Relaxed structures from a DFT study of these cases, among others:
- the reaction Al(C2H5)2* + F* + C2H6(g) → Al(C2H5)3* + HF(g) at a top Al atom (originally bonded to 5 F) on α-AlF3(01-12) at its fivefold site
- the reaction Al(C2H5)3* → Al vacancy + Al(C2H5)3(g) at a top Al atom (originally bonded to 5 F) on α-AlF3(01-12) at its fivefold site
- the reaction Al* + 3 F* → Al vacancy + AlF3(g) at a top Al atom (originally bonded to 5 F) on α-AlF3(01-12) at its fivefold site
- the reaction Al* + 3 F* + 3 C2H6(g) → Al vacancy + Al(C2H5)3(g) + 3 HF(g) at a top Al atom (originally bonded to 5 F) on α-AlF3(01-12) at its fivefold site
- the vacancy left by removing a top Al atom (originally bonded to 5 F) and 3 F on α-AlF3(01-12) at its fivefold site
- the etch reaction AlF3(s) + 3 C2H6(g) → Al(C2H5)3(g) + 3 HF(g) of bulk AlF3 (R-3c)
- gaseous Al(C2H5)3
- the reaction Al(C2H5)2* + F* + Zn(C2H5)2(g) → Al(C2H5)3* + ZnF(C2H5)(g) at a top Al atom (originally bonded to 5 F) on α-AlF3(01-12) at its fivefold site

They can include metastable forms and reference structures, such as a clean host or a free molecule. Learned potentials proposed many of the starting structures, and made any amorphous part.

A slab (Al48C6F141H15), relaxed in r2SCAN+rVV10 with the first 56 atoms held:
210
Lattice="13.872 0 0 0.5614 13.8607 0 0 0 30" pbc="T T F"
F 6.68 0.451 6
F 13.616 0.451 6.001
F 3.353 3.916 6
F 10.285 3.914 6.001
F 6.958 7.379 6.001
F 13.898 7.383 6
F 3.633 10.847 6
F 10.57 10.849 6
F 1.965 0.369 7.363
F 8.901 0.369 7.363
F 3.991 1.794 7.396
F 10.927 1.794 7.397
F 5.574 3.834 7.363
F 12.509 3.834 7.362
F 0.663 5.26 7.395
F 7.6 5.259 7.396
F 2.246 7.3 7.363
F 9.181 7.299 7.362
F 4.272 8.725 7.396
F 11.207 8.725 7.395
F 5.854 10.765 7.363
F 12.791 10.765 7.363
F 0.944 12.19 7.396
F 7.88 12.19 7.396
Al 0.153 0.141 7.579
Al 7.089 0.141 7.579
Al 3.762 3.606 7.579
Al 10.697 3.606 7.58
Al 0.434 7.072 7.579
Al 7.37 7.071 7.579
Al 4.042 10.536 7.579
Al 10.978 10.537 7.579
Al 3.605 0.18 7.966
Al 10.541 0.18 7.967
Al 0.277 3.646 7.966
Al 7.214 3.645 7.967
Al 3.886 7.111 7.966
Al 10.822 7.111 7.965
Al 0.559 10.576 7.966
Al 7.494 10.576 7.966
F 6.93 1.913 8.076
F 13.866 1.913 8.076
F 2.002 3.298 8.083
F 8.938 3.297 8.086
F 3.603 5.378 8.076
F 10.539 5.378 8.075
F 5.611 6.763 8.085
F 12.546 6.763 8.082
F 7.211 8.843 8.075
F 14.147 8.843 8.077
F 2.283 10.227 8.084
F 9.219 10.228 8.083
F 3.883 12.308 8.076
F 10.819 12.308 8.077
F 5.891 13.693 8.084
F 12.827 13.693 8.084
F 11.062 3.353 9.449
F 0.821 6.803 9.415
F 7.738 6.819 9.449
F 4.421 10.265 9.417
F 11.359 10.287 9.439
F 1.089 13.732 9.423
F 8.043 13.717 9.41
F 4.099 3.367 9.49
F 3.286 0.593 9.616
F 10.21 0.588 9.609
F 6.866 4.074 9.602
F 13.876 4.089 9.609
F 3.589 7.509 9.623
F 10.498 7.594 9.592
F 7.19 10.991 9.616
F 14.105 11.003 9.614
F 7.615 2.001 10.84
F 9.053 4.079 10.798
F 11.252 5.514 10.795
F 12.686 7.561 10.845
F 5.46 0.582 10.854
F 12.387 0.584 10.882
F 0.675 2.014 10.903
F 5.749 7.527 10.917
F 7.888 8.942 10.908
F 0.951 8.953 10.876
F 2.402 11 10.862
F 9.36 10.989 10.906
F 4.553 12.398 10.866
F 2.122 4.052 11.018
F 4.268 5.463 10.981
F 11.484 12.419 10.969
Al 0.277 0.275 11.133
Al 7.208 0.273 11.113
Al 0.558 7.209 11.122
Al 4.157 10.666 11.131
Al 10.792 3.797 11.244
Al 7.498 7.197 11.203
Al 11.1 10.664 11.158
Al 3.751 0.262 11.349
Al 10.662 0.318 11.319
Al 3.893 3.725 11.276
Al 7.379 3.743 11.304
Al 0.386 3.754 11.333
Al 10.966 7.195 11.28
Al 0.7 10.676 11.342
Al 7.627 10.666 11.347
Al 4.031 7.206 11.361
F 3.5 2.002 11.639
F 10.41 2.038 11.615
F 5.641 3.387 11.632
F 12.544 3.4 11.568
F 7.109 5.489 11.626
F 14.023 5.521 11.617
F 2.263 6.896 11.609
F 9.238 6.879 11.596
F 3.759 8.978 11.592
F 10.737 8.963 11.643
F 5.872 10.355 11.614
F 12.817 10.356 11.625
F 7.387 12.435 11.593
F 14.317 12.436 11.621
F 2.548 13.799 11.611
F 9.488 13.813 11.628
F 6.91 0.737 12.847
F 13.814 0.726 12.876
F 10.538 4.26 12.864
F 7.258 7.644 12.946
F 14.116 7.675 12.865
F 3.812 11.128 12.865
F 7.891 3.418 13.003
F 3.612 4.085 13.038
F 11.432 6.935 13.006
F 10.803 11.078 12.954
F 11.048 0.099 13.099
F 0.64 3.495 13.115
F 4.416 7 13.063
F 1.079 10.392 13.072
F 8.037 10.417 13.054
F 4.736 13.799 13.052
F 5.818 4.209 14.217
F 2.13 0.605 14.312
F 4.277 2.079 14.34
F 7.971 5.609 14.281
F 9.431 7.723 14.292
F 8.105 12.529 14.31
F 2.406 7.64 14.392
F 4.555 9.102 14.434
F 12.912 10.983 14.386
F 5.978 11.081 14.361
F 1.224 12.509 14.42
Al 0.411 0.385 14.502
Al 7.269 0.393 14.493
F 1.013 5.611 14.476
Al 0.694 7.344 14.498
Al 4.243 10.82 14.51
F 9.043 0.484 14.611
Al 11.189 10.79 14.606
Al 7.468 3.895 14.689
Al 7.679 7.344 14.676
Al 11.123 7.266 14.705
Al 10.846 0.299 14.844
Al 4.124 3.833 14.831
Al 3.883 0.41 14.883
Al 0.672 3.807 14.857
Al 4.188 7.325 14.889
F 11.459 9.045 14.874
Al 0.833 10.767 14.903
Al 7.715 10.818 14.86
F 7.198 2.073 14.975
F 3.798 5.591 15.037
F 5.964 6.998 15.049
F 12.906 7.033 15.034
F 12.633 0.033 15.064
F 5.686 0.086 15.148
F 0.3 2.011 15.142
F 0.511 8.98 15.141
F 7.425 9.073 15.059
F 2.617 10.486 15.121
F 9.55 10.558 15.132
F 4.115 12.456 15.121
F 2.332 3.547 15.241
F 11.139 12.453 15.302
F 10.875 1.663 15.764
F 13.303 4.257 15.836
F 10.68 6.235 15.908
F 4.741 3.599 16.376
F 8.116 7.098 16.409
F 7.467 11.294 16.443
F 3.479 0.76 16.458
H 8.905 4.764 16.502
F 3.885 7.755 16.477
F 14.32 11.197 16.469
C 7.983 4.167 16.575
H 7.066 4.757 16.796
H 8.927 2.346 17.255
H 7.184 2.432 17.593
C 8.111 3.003 17.558
Al 8.046 6.122 17.921
H 5.553 6.63 17.948
H 10.45 5.417 18.417
H 8.327 3.33 18.58
H 5.576 4.24 18.737
C 6.277 6.311 18.706
H 10.192 7.096 18.764
C 9.737 6.103 18.885
C 5.744 5.065 19.433
H 6.33 7.152 19.413
H 4.787 5.264 19.921
H 6.432 4.714 20.207
C 9.586 5.786 20.381
H 9.222 4.769 20.542
H 10.534 5.874 20.916
H 8.875 6.456 20.87
